Relaxed surfaces of RuTa2O6 (P42/mnm)

Miller indices refer to the conventional cell with roughly a = 4.8 Å, c = 8.9 Å. A slab's termination, or an adsorbate's site, needn't be the most stable one. Unless it was free, the lattice is the bulk crystal's, which may come from another functional.

A (110) slab (36 O, 6 Ru and 12 Ta atoms), relaxed in r2SCAN:
54
Lattice="6.8736 0 0 0 8.7718 0 0 0 24.6727" pbc="T T F"
O 0 0 7.613
O 0 2.949 7.563
O 0 5.823 7.563
Ta 0 1.535 8.749
O 2.045 1.553 8.713
O 4.829 1.553 8.713
Ta 0 7.236 8.749
O 2.045 7.218 8.713
O 4.829 7.218 8.713
O 2.177 4.386 8.786
O 4.697 4.386 8.786
Ru 3.437 0 8.873
Ru 0 4.386 8.937
Ta 3.437 2.834 9.093
Ta 3.437 5.938 9.093
O 0 0 10.221
O 0 2.809 10.337
O 0 5.963 10.337
O 3.437 0 10.876
O 3.437 2.88 10.928
O 3.437 5.892 10.928
Ru 0 0 12.336
Ta 3.437 1.344 12.336
O 1.466 1.494 12.336
O 5.408 1.494 12.336
Ta 0 2.827 12.336
O 1.286 4.386 12.336
Ru 3.437 4.386 12.336
O 5.587 4.386 12.336
Ta 0 5.944 12.336
O 1.466 7.278 12.336
O 5.408 7.278 12.336
Ta 3.437 7.428 12.336
O 3.437 2.88 13.745
O 3.437 5.892 13.745
O 3.437 0 13.797
O 0 2.809 14.336
O 0 5.963 14.336
O 0 0 14.452
Ta 3.437 2.834 15.58
Ta 3.437 5.938 15.58
Ru 0 4.386 15.736
Ru 3.437 0 15.8
Ta 0 1.535 15.924
O 2.177 4.386 15.886
O 4.697 4.386 15.886
Ta 0 7.236 15.924
O 2.045 1.553 15.96
O 4.829 1.553 15.96
O 2.045 7.218 15.96
O 4.829 7.218 15.96
O 0 0 17.06
O 0 2.949 17.11
O 0 5.823 17.11

A (100) slab (36 O, 6 Ru and 12 Ta atoms), relaxed in r2SCAN with the first 24 atoms held:
54
Lattice="4.8604 0 0 0 8.7718 0 0 0 29.1009" pbc="T T F"
O 3.344 0 11.819
O 3.455 2.877 11.93
O 3.455 5.895 11.93
O 1.025 1.509 12.31
O 1.025 7.263 12.31
O 0.914 4.386 12.421
Ru 0 0 13.335
Ta 0 2.842 13.335
Ta 0 5.93 13.335
O 3.946 4.386 14.25
O 3.835 1.509 14.36
O 3.835 7.263 14.36
O 1.405 2.877 14.741
O 1.405 5.895 14.741
O 1.516 0 14.851
Ta 2.43 1.544 15.766
Ru 2.43 4.386 15.766
Ta 2.43 7.228 15.766
O 3.344 0 16.68
O 3.455 2.877 16.791
O 3.455 5.895 16.791
O 1.025 1.509 17.171
O 1.025 7.263 17.171
O 0.914 4.386 17.281
O 0.432 1.535 7.28
O 0.432 7.237 7.28
O 0.659 4.386 7.479
Ta 0.096 2.853 8.498
Ta 0.096 5.918 8.498
Ru 4.787 0 8.563
O 3.728 4.386 9.211
O 3.778 1.588 9.489
O 3.778 7.184 9.489
O 1.429 2.881 9.843
O 1.429 5.89 9.843
O 1.478 0 9.999
Ta 2.447 1.535 10.911
Ru 2.432 4.386 10.869
Ta 2.447 7.237 10.911
Ru 0.002 0 18.232
Ta 0.017 2.851 18.19
Ta 0.017 5.921 18.19
O 3.908 4.386 19.102
O 3.859 1.505 19.258
O 3.859 7.267 19.258
O 1.348 2.798 19.612
O 1.348 5.974 19.612
O 1.298 0 19.889
Ru 2.357 4.386 20.538
Ta 2.526 1.532 20.603
Ta 2.526 7.239 20.603
O 3.09 0 21.622
O 2.862 2.851 21.821
O 2.862 5.921 21.821

A (111) slab (48 O, 8 Ru and 16 Ta atoms), relaxed in r2SCAN with the first 26 atoms held:
72
Lattice="6.8736 0 0 3.4368 9.421 0 0 0 28.103" pbc="T T F"
Ru 3.437 6.914 11.854
O 6.874 3.706 12.154
O 4.886 8.318 12.404
O 8.861 8.318 12.404
Ta 6.874 8.351 12.417
O 3.437 3.51 12.655
Ta 6.874 0.139 12.891
O 6.874 6.442 13.058
O 1.293 1.576 13.454
Ru 3.437 1.576 13.454
O 5.581 1.576 13.454
O 3.437 6.131 13.85
Ta 6.874 3.013 14.017
O 6.874 9.064 14.253
Ta 3.437 4.222 14.491
O 5.424 4.255 14.503
O 8.323 4.255 14.503
O 3.437 8.867 14.754
Ru 6.874 5.66 15.054
O 3.437 2.452 15.354
Ta 3.437 7.097 15.617
O 5.424 7.065 15.604
O 8.323 7.065 15.604
O 6.874 2.256 15.855
Ta 6.874 8.306 16.091
O 3.437 5.188 16.258
O 5.058 6.272 7.123
O 8.689 6.272 7.123
O 3.437 8.634 7.465
Ta 6.874 6.176 7.856
Ta 3.437 6.774 8.029
O 6.874 2.096 8.411
O 2.065 0.442 8.943
O 4.808 0.442 8.943
Ta 6.874 0.362 8.99
O 3.437 5.125 9.042
Ru 6.874 8.131 8.972
O 6.874 4.918 9.302
Ta 3.437 1.503 9.818
O 3.437 7.674 9.805
O 2.14 2.942 10.18
O 4.733 2.942 10.18
Ru 6.874 2.989 10.22
O 6.874 7.347 10.72
Ta 3.437 4.412 10.784
O 6.874 0.943 10.941
Ta 6.874 5.407 11.29
O 4.914 5.563 11.356
O 8.833 5.563 11.356
O 3.437 0.719 11.51
O 2.122 0.297 16.597
O 4.752 0.297 16.597
Ru 6.874 0.307 16.577
O 6.874 4.945 16.985
Ta 3.437 1.757 17.364
O 3.437 7.877 17.454
O 1.997 3.047 17.67
O 4.876 3.047 17.67
Ta 6.874 3.024 17.774
O 6.874 7.621 17.98
Ru 3.437 4.463 18.145
O 6.874 1.229 18.3
O 4.772 5.827 18.924
O 8.975 5.827 18.924
O 3.437 0.862 18.983
Ta 6.874 5.833 18.971
Ta 3.437 7.406 19.275
O 6.874 3.98 19.42
Ru 6.874 8.5 19.773
O 4.909 8.368 19.87
O 8.838 8.368 19.87
O 6.874 6.677 20.618
